Relaxed structures from a DFT study of the 180° domain wall on (21-30) in wurtzite Ga0.750Sc0.250N

They can include metastable forms and reference structures, such as a clean host or a free molecule. Learned potentials proposed many of the starting structures, and made any amorphous part.

The alloy with the wall at one place (81 Ga, 108 N and 27 Sc atoms), relaxed in r2SCAN+rVV10:
216
Lattice="10.4322 0 0 0 8.6296 0 0.0375 3.0546 28.9341" pbc="T T T"
Ga 10.041 0.216 0.394
N 2.794 0.267 0.372
Ga 4.784 0.291 0.35
N 8.07 0.174 0.472
N 5.358 2.106 0.717
N 0.145 2.003 0.755
Ga 2.153 2.066 0.76
Sc 7.465 2.083 0.792
Ga 4.808 5.812 1.44
N 2.78 5.833 1.475
N 7.948 5.776 1.539
Sc 10.06 5.854 1.542
N 5.439 7.628 1.641
Ga 7.382 7.617 1.788
Ga 2.186 7.679 1.782
N 0.251 7.766 1.845
N 2.775 2.718 2.508
Ga 4.754 2.76 2.459
Sc 10.071 2.693 2.614
N 8.006 2.777 2.639
N 5.379 4.577 2.836
Ga 2.222 4.588 2.896
Ga 7.353 4.557 2.924
N 0.303 4.592 3.023
Sc 4.846 8.275 3.527
N 8.013 8.366 3.514
N 2.765 8.246 3.563
Ga 9.998 8.293 3.591
Ga 2.208 1.451 3.933
N 5.408 1.62 3.9
N 0.279 1.377 4.038
Ga 7.367 1.546 3.978
Ga 4.782 5.159 4.619
N 8.078 5.046 4.674
N 2.821 5.204 4.662
Ga 10.031 5.165 4.726
N 5.495 6.92 4.924
N 0.1 7.043 5.045
Ga 2.117 7.043 4.969
Sc 7.551 7.008 5.021
N 2.792 2.115 5.679
Ga 4.779 2.163 5.656
N 7.98 2.087 5.756
Sc 10.055 2.106 5.822
N 5.413 3.973 6.041
Ga 7.377 3.918 6.09
Ga 2.211 3.957 6.061
N 0.269 4.062 6.163
Sc 4.85 7.61 6.74
N 2.765 7.69 6.689
Ga 9.987 7.627 6.883
N 8.011 7.67 6.946
N 5.465 0.919 6.966
Ga 2.172 0.871 7.098
Ga 7.399 0.883 7.158
N 0.216 0.775 7.28
N 2.862 4.443 7.825
Ga 4.814 4.539 7.821
N 8.026 4.562 7.841
Ga 9.982 4.578 7.89
Sc 2.207 6.364 8.205
N 5.415 6.333 8.294
N 0.129 6.391 8.276
Ga 7.388 6.379 8.28
N 2.779 1.508 8.824
Sc 4.854 1.508 8.83
N 7.988 1.496 8.939
Ga 9.962 1.458 8.968
Ga 2.139 3.295 9.238
N 5.5 3.409 9.213
N 0.164 3.309 9.266
Ga 7.427 3.356 9.26
Ga 4.816 6.978 10.041
N 8.013 6.997 10.026
Ga 9.959 7.006 10.024
N 2.861 6.934 10.088
N 5.46 8.781 10.258
Ga 7.41 8.837 10.322
Sc 2.164 8.874 10.335
N 0.069 8.856 10.374
N 2.699 3.896 11.029
Ga 10 3.936 11.032
N 8.027 3.961 11.026
Sc 4.8 4.004 11.052
Ga 2.151 5.722 11.434
N 0.185 5.769 11.411
Ga 7.405 5.796 11.431
N 5.473 5.904 11.512
Sc 4.928 9.453 12.141
N 7.93 9.473 12.127
Ga 9.917 9.473 12.113
N 2.855 9.571 12.127
N 0.146 2.678 12.425
Ga 7.428 2.737 12.438
Ga 2.121 2.697 12.462
N 5.498 2.747 12.501
N 2.848 6.253 13.191
N 8.04 6.398 13.17
Ga 9.986 6.381 13.17
Ga 4.802 6.38 13.273
N 0.161 8.217 13.449
Sc 2.241 8.228 13.556
Ga 7.374 8.185 13.552
N 5.411 8.176 13.715
N 2.712 3.266 14.25
Ga 9.996 3.339 14.172
N 8.044 3.395 14.16
Sc 4.807 3.301 14.357
N 0.175 5.146 14.543
Ga 2.162 5.073 14.557
Ga 7.434 5.186 14.555
N 5.458 5.221 14.654
N 8.067 8.749 15.231
Ga 10.028 8.84 15.175
Ga 4.842 8.87 15.43
N 2.836 8.962 15.375
N 0.099 2.048 15.547
Ga 2.139 2.077 15.669
Sc 7.585 2.05 15.693
N 5.492 1.997 15.806
N 2.258 5.621 16.421
Ga 0.28 5.777 16.413
N 7.535 5.771 16.444
Ga 5.548 5.806 16.498
Ga 8.156 7.563 16.742
N 10.204 7.611 16.671
Sc 2.827 7.558 16.87
N 4.922 7.57 16.887
Sc 0.158 2.751 17.524
N 2.273 2.677 17.554
Ga 5.581 2.702 17.609
N 7.607 2.776 17.642
Ga 2.925 4.484 17.836
N 4.891 4.523 17.832
Ga 8.142 4.617 17.869
N 10.083 4.705 17.888
N 7.524 8.336 18.418
Sc 0.235 8.243 18.599
Ga 5.55 8.276 18.558
N 2.31 8.278 18.735
N 4.899 10.082 18.941
Ga 2.928 10.105 18.953
Ga 8.12 10.107 18.972
N 10.055 10.149 19.064
Ga 5.486 5.143 19.599
N 7.415 5.138 19.57
Ga 0.368 5.187 19.648
N 2.346 5.19 19.622
N 10.033 6.913 20.016
Ga 3.006 7.025 20.042
N 5.006 7.032 20.032
Sc 7.972 7.047 20.013
N 7.433 10.583 20.707
N 2.315 10.723 20.734
Ga 5.501 10.683 20.703
Ga 0.353 10.756 20.75
Ga 2.909 3.937 21.043
N 4.873 3.893 20.959
Sc 8.147 3.887 21.031
N 10.249 3.971 21.081
Sc 0.294 7.637 21.79
N 2.389 7.642 21.777
Ga 5.529 7.688 21.854
N 7.488 7.676 21.947
Ga 2.964 9.487 22.134
N 10.05 9.568 22.096
N 4.911 9.518 22.156
Ga 8.099 9.509 22.165
Ga 0.354 4.58 22.872
N 2.36 4.568 22.862
Sc 5.44 4.567 22.854
N 7.51 4.591 22.853
Ga 8.139 6.375 23.245
Ga 2.929 6.451 23.209
N 10.098 6.359 23.276
N 4.865 6.519 23.253
Sc 0.296 10.124 23.949
N 2.381 10.085 23.901
Ga 5.522 10.11 23.939
N 7.494 10.214 23.883
Ga 2.935 3.28 24.276
Ga 8.128 3.401 24.25
N 10.086 3.419 24.271
N 4.871 3.261 24.361
N 2.273 7.084 24.925
N 7.466 6.912 24.965
Ga 0.313 7.002 24.984
Ga 5.529 7.009 25.009
Ga 2.961 8.871 25.324
Sc 8.044 8.829 25.363
N 10.12 8.796 25.418
N 4.945 8.858 25.37
N 2.26 3.815 26.025
Ga 0.309 3.913 26.034
N 7.472 3.989 25.985
Ga 5.532 3.928 26.063
N 10.114 5.721 26.303
Ga 8.138 5.766 26.35
Sc 2.883 5.764 26.423
N 4.959 5.772 26.428
N 2.319 9.441 27.125
Ga 0.351 9.49 27.125
N 7.401 9.404 27.232
Ga 5.48 9.467 27.178
Ga 2.893 11.277 27.433
N 4.91 11.32 27.444
N 10.196 11.315 27.437
Sc 8.085 11.303 27.461
N 7.607 6.446 28.113
Sc 0.169 6.427 28.168
Ga 5.561 6.432 28.153
N 2.27 6.437 28.265
N 4.879 8.203 28.527
N 10.084 8.371 28.511
Ga 2.894 8.219 28.552
Ga 8.105 8.262 28.579
